Relaxed structures: Pnma SrV2O6(100) on R-3m Ca2AsI(0001)

2 cells of SrV2O6(100) on 6 of Ca2AsI(0001), with [010] along [1-100]; the film is strained by +4.6% and +3.9% in the plane and −3.6% along its normal. The learned potential PET-MAD placed the film on the substrate, for up to three pairs of terminations. DFT then relaxed up to 6 Å on each side of the interface, with the rest of the substrate held and the rest of the film rigid, and the same atoms of each slab alone.

The interface (18 As, 36 Ca, 18 I, 96 O, 16 Sr and 32 V atoms), relaxed in r2SCAN+rVV10:
216
Lattice="-6.5579 -3.7862 0 6.5579 -11.3587 0 0 0 57.6" pbc="T T F"
I 4.244 -10.173 7.074
I 2.058 -6.387 7.074
I -0.128 -2.601 7.074
Ca 4.221 -7.662 9.088
Ca 2.035 -3.876 9.088
Ca -0.151 -0.089 9.088
Ca 2.301 -11.297 9.279
Ca 0.115 -7.511 9.279
Ca -2.071 -3.725 9.279
As -0.002 -12.624 10.507
As -2.188 -8.838 10.507
As -4.374 -5.052 10.507
As 2.182 -8.841 10.766
As -0.004 -5.055 10.766
As -2.19 -1.269 10.766
Ca -0.058 -10.132 12.032
Ca -2.244 -6.346 12.032
Ca -4.43 -2.56 12.032
Ca 4.423 -10.07 12.115
Ca 2.237 -6.284 12.115
Ca 0.051 -2.498 12.115
I 2.186 -11.359 14.324
I 0 -7.572 14.324
I 4.372 -7.572 14.324
I -2.186 -3.786 14.324
I 2.186 -3.786 14.324
I 0 0 14.324
Ca 0 -12.621 16.583
Ca -2.186 -8.835 16.583
Ca 2.186 -8.835 16.583
Ca -4.372 -5.048 16.583
Ca 0 -5.048 16.583
Ca -2.186 -1.262 16.583
As 0 -10.097 18.026
As 4.372 -10.097 18.026
As -2.186 -6.31 18.026
As 2.186 -6.31 18.026
As -4.372 -2.524 18.026
As 0 -2.524 18.026
Ca 2.186 -11.359 19.469
Ca 0 -7.572 19.469
Ca 4.372 -7.572 19.469
Ca -2.186 -3.786 19.469
Ca 2.186 -3.786 19.469
Ca 0 0 19.469
I 0 -12.621 21.728
I -2.186 -8.835 21.728
I 2.186 -8.835 21.728
I -4.372 -5.048 21.728
I 0 -5.048 21.728
I -2.186 -1.262 21.728
Ca 2.204 -13.857 23.987
Ca 0.026 -10.054 24.014
Ca 4.349 -10.086 23.991
Ca -2.22 -6.333 24
Ca 2.168 -6.301 23.979
Ca -0.012 -2.568 23.968
As -6.514 -3.798 25.343
As -2.19 -11.288 25.382
As 0.008 -7.539 25.441
As -2.237 -3.799 25.417
As 2.14 -3.841 25.434
As 2.192 -11.348 25.524
Ca -0.079 -12.637 26.761
Ca -2.027 -1.287 26.911
Ca -2.176 -8.718 27.003
Ca 2.232 -8.724 26.993
Ca -4.403 -5.18 26.969
Ca -0.121 -5.008 27.031
I 4.522 -10.125 28.745
O -2.142 -9.888 28.961
O 1.268 -7.929 28.951
I -0.002 -2.512 29.026
I -2.249 -6.196 29.065
V -1.996 -10.075 30.584
V 1.257 -8.184 30.578
O -1.093 -11.42 30.909
O 2.01 -9.61 30.928
O -0.545 -8.779 30.88
O 2.815 -7.018 30.976
O 0.34 -14.046 31.506
O 3.568 -12.183 31.509
Sr 1.129 -11.685 32.033
Sr 4.381 -9.743 31.962
O -2.598 -9.016 32.11
O 0.681 -7.095 32.092
O -4.955 -4.912 32.372
O -1.695 -3.029 32.378
V -0.977 -8.019 32.602
V 2.315 -6.147 32.628
V -5.743 -3.577 32.829
V -2.455 -1.678 32.832
O -1.77 -6.663 33.205
O 1.52 -4.766 33.177
O 2.288 -13.692 33.325
O 5.57 -11.801 33.3
O -0.611 -12.501 33.632
O 2.699 -10.586 33.631
O -0.464 -8.894 33.859
O 2.786 -6.998 33.915
Sr -4.032 -6.522 34.108
Sr -0.743 -4.637 34.097
O -5.721 -3.609 34.821
O -2.442 -1.704 34.823
O -3.059 -4.404 34.901
O 0.207 -2.513 34.899
V -3.877 -2.996 35.15
V -0.602 -1.099 35.15
V -0.717 -12.294 35.283
V 2.565 -10.401 35.283
O 1.163 -11.758 35.51
O 4.445 -9.869 35.52
O -1.509 -10.905 35.625
O 1.769 -9.015 35.63
O -3.232 -7.955 36.136
O 0.047 -6.062 36.136
Sr -0.655 -8.601 36.459
Sr 2.624 -6.708 36.459
O -4.017 -2.765 36.794
O -0.738 -0.872 36.794
O -0.266 -13.072 37.023
O 3.013 -11.179 37.023
O -4.427 -5.769 37.116
O -1.148 -3.876 37.116
V 1.216 -11.888 37.481
V 4.495 -9.995 37.481
V -3.699 -7.151 37.55
V -0.42 -5.258 37.55
O 0.492 -10.503 37.915
O 3.771 -8.61 37.915
O -1.905 -6.447 38.009
O 1.374 -4.554 38.009
O -2.373 -9.393 38.239
O 0.906 -7.499 38.239
Sr -5.577 -3.867 38.569
Sr -2.298 -1.974 38.569
O 1.686 -12.689 38.895
O 4.965 -10.796 38.895
O -3.743 -7.052 39.52
O -0.464 -5.158 39.52
O -3.113 -4.307 39.537
O 0.166 -2.414 39.537
V -2.341 -5.74 39.808
V 0.938 -3.847 39.808
V -2.186 -9.66 39.883
V 1.093 -7.767 39.883
O -1.425 -11.098 40.154
O 1.854 -9.205 40.154
O -0.794 -8.354 40.172
O 2.486 -6.461 40.172
O 0.334 -14.073 40.797
O 3.613 -12.18 40.797
Sr 1.04 -11.534 41.119
Sr 4.319 -9.641 41.119
O -2.159 -6.015 41.451
O 1.12 -4.122 41.451
O -2.632 -8.956 41.681
O 0.647 -7.063 41.681
O -5.027 -4.9 41.773
O -1.748 -3.007 41.773
V -0.827 -8.246 42.14
V 2.452 -6.353 42.14
V -5.747 -3.514 42.21
V -2.468 -1.621 42.21
O -0.109 -9.633 42.578
O 3.17 -7.74 42.578
O 2.287 -13.689 42.669
O 5.566 -11.796 42.669
O -0.523 -12.64 42.898
O 2.756 -10.747 42.898
Sr -3.879 -6.801 43.227
Sr -0.6 -4.908 43.227
O -1.306 -7.447 43.553
O 1.973 -5.554 43.553
O -3.036 -4.463 44.052
O 0.243 -2.57 44.052
O -5.707 -3.631 44.183
O -2.428 -1.738 44.183
V -3.816 -3.084 44.447
V -0.537 -1.191 44.447
V -0.613 -12.424 44.547
V 2.666 -10.531 44.547
O -1.447 -11.032 44.799
O 1.832 -9.139 44.799
O 1.191 -11.828 44.856
O 4.47 -9.934 44.856
Sr -0.516 -8.862 45.635
Sr 2.763 -6.969 45.635
O -4.038 -6.462 45.672
O -0.759 -4.569 45.672
O -3.928 -2.943 46.098
O -0.649 -1.05 46.098
O -0.259 -13.099 46.377
O 3.02 -11.206 46.377
O -2.794 -8.71 46.454
O 0.485 -6.817 46.454
V 1.227 -11.874 46.868
V 4.506 -9.981 46.868
V -3.529 -7.265 46.98
V -0.25 -5.372 46.98
O 0.446 -10.523 47.296
O 3.725 -8.629 47.296
O -1.961 -6.35 47.465
O 1.318 -4.457 47.465
Sr -5.608 -3.825 47.896
Sr -2.329 -1.932 47.896
O 1.701 -12.709 48.214
O 4.98 -10.816 48.214
O -4.147 -6.364 48.54
O -0.868 -4.471 48.54
V -2.578 -5.294 49.045
O -3.421 -3.826 49.024
V 0.701 -3.401 49.045
O -0.142 -1.933 49.024
O -2.311 -5.758 50.521
O 0.969 -3.865 50.521

The strained slab of Pnma SrV2O6(100) alone (96 O, 16 Sr and 32 V atoms), relaxed in r2SCAN+rVV10:
144
Lattice="-6.5579 -3.7862 0 6.5579 -11.3587 0 0 0 34.56" pbc="T T F"
O -2.251 -9.631 6.611
O 1.03 -7.736 6.611
O -1.133 -11.559 8.125
V -1.982 -10.096 8.089
O 2.145 -9.666 8.125
V 1.297 -8.203 8.089
O -0.421 -9.011 8.591
O 2.858 -7.119 8.593
O 0.302 -14.047 8.92
O 3.581 -12.154 8.92
Sr 1.069 -11.589 9.217
Sr 4.347 -9.695 9.217
O -2.592 -9.026 9.663
O 0.687 -7.133 9.663
O -4.996 -4.869 9.839
O -1.716 -2.975 9.839
V -0.891 -8.036 10.147
V 2.388 -6.143 10.147
V -5.774 -3.517 10.266
V -2.495 -1.624 10.266
O -1.775 -6.67 10.654
O 1.504 -4.777 10.653
O 2.26 -13.652 10.759
O 5.539 -11.759 10.759
O -0.616 -12.465 11.034
O 2.663 -10.572 11.034
O -0.465 -8.87 11.464
O 2.815 -6.976 11.464
Sr -4.033 -6.532 11.47
Sr -0.754 -4.639 11.471
O -3.094 -4.363 12.329
O -5.752 -3.561 12.28
O 0.185 -2.47 12.329
O -2.473 -1.668 12.28
V -3.892 -2.952 12.581
V -0.613 -1.059 12.581
V -0.708 -12.305 12.686
V 2.571 -10.412 12.686
O 1.172 -11.778 12.951
O 4.451 -9.884 12.951
O -1.494 -10.928 13.071
O 1.785 -9.035 13.071
O -3.239 -7.948 13.576
O 0.04 -6.054 13.576
Sr -0.662 -8.594 13.899
Sr 2.617 -6.7 13.899
O -4.024 -2.758 14.233
O -0.745 -0.865 14.233
O -0.273 -13.065 14.463
O 3.006 -11.172 14.463
O -4.433 -5.761 14.555
O -1.154 -3.868 14.555
V 1.209 -11.881 14.92
V 4.488 -9.988 14.92
V -3.705 -7.144 14.989
V -0.426 -5.251 14.989
O 0.485 -10.496 15.354
O 3.764 -8.602 15.354
O -1.912 -6.439 15.449
O 1.367 -4.546 15.449
O -2.38 -9.385 15.678
O 0.899 -7.492 15.678
Sr -5.584 -3.86 16.008
Sr -2.305 -1.967 16.008
O 1.679 -12.681 16.334
O 4.958 -10.788 16.334
O -3.749 -7.044 16.96
O -0.47 -5.151 16.96
O -3.119 -4.3 16.976
O 0.16 -2.407 16.976
V -2.347 -5.733 17.247
V 0.932 -3.84 17.247
V -2.193 -9.653 17.322
V 1.086 -7.76 17.322
O -1.431 -11.091 17.594
O 1.848 -9.198 17.594
O -0.8 -8.347 17.611
O 2.479 -6.454 17.611
O 0.328 -14.066 18.236
O 3.607 -12.172 18.236
Sr 1.033 -11.526 18.558
Sr 4.312 -9.633 18.558
O -2.166 -6.007 18.89
O 1.113 -4.114 18.89
O -2.638 -8.949 19.12
O 0.641 -7.056 19.12
O -5.034 -4.893 19.212
O -1.755 -2.999 19.212
V -0.834 -8.239 19.579
V 2.445 -6.346 19.579
V -5.753 -3.506 19.649
V -2.474 -1.613 19.649
O -0.116 -9.625 20.018
O 3.163 -7.732 20.018
O 2.281 -13.682 20.109
O 5.56 -11.789 20.109
O -0.53 -12.633 20.337
O 2.749 -10.74 20.337
Sr -3.886 -6.793 20.667
Sr -0.607 -4.9 20.667
O -1.313 -7.44 20.992
O 1.966 -5.547 20.992
O -3.043 -4.456 21.491
O 0.236 -2.563 21.491
O -5.714 -3.624 21.622
O -2.435 -1.731 21.622
V -3.823 -3.077 21.886
V -0.544 -1.184 21.886
V -0.62 -12.417 21.986
V 2.659 -10.524 21.986
O -1.454 -11.024 22.239
O 1.825 -9.131 22.239
O 1.184 -11.82 22.296
O 4.463 -9.927 22.296
Sr -0.523 -8.855 23.075
Sr 2.756 -6.961 23.075
O -4.045 -6.454 23.111
O -0.766 -4.561 23.111
O -3.934 -2.936 23.537
O -0.655 -1.043 23.537
O -0.266 -13.091 23.817
O 3.014 -11.198 23.817
O -2.801 -8.703 23.893
O 0.478 -6.81 23.893
V 1.22 -11.867 24.308
V 4.499 -9.974 24.308
V -3.536 -7.258 24.419
V -0.257 -5.365 24.419
O 0.439 -10.515 24.736
O 3.718 -8.622 24.736
O -1.968 -6.343 24.904
O 1.311 -4.449 24.904
Sr -5.615 -3.818 25.336
Sr -2.336 -1.925 25.336
O 1.694 -12.702 25.653
O 4.973 -10.809 25.653
O -4.154 -6.356 25.98
O -0.874 -4.463 25.98
V -2.585 -5.287 26.485
O -3.428 -3.819 26.463
V 0.694 -3.394 26.485
O -0.149 -1.925 26.463
O -2.317 -5.75 27.96
O 0.962 -3.857 27.96
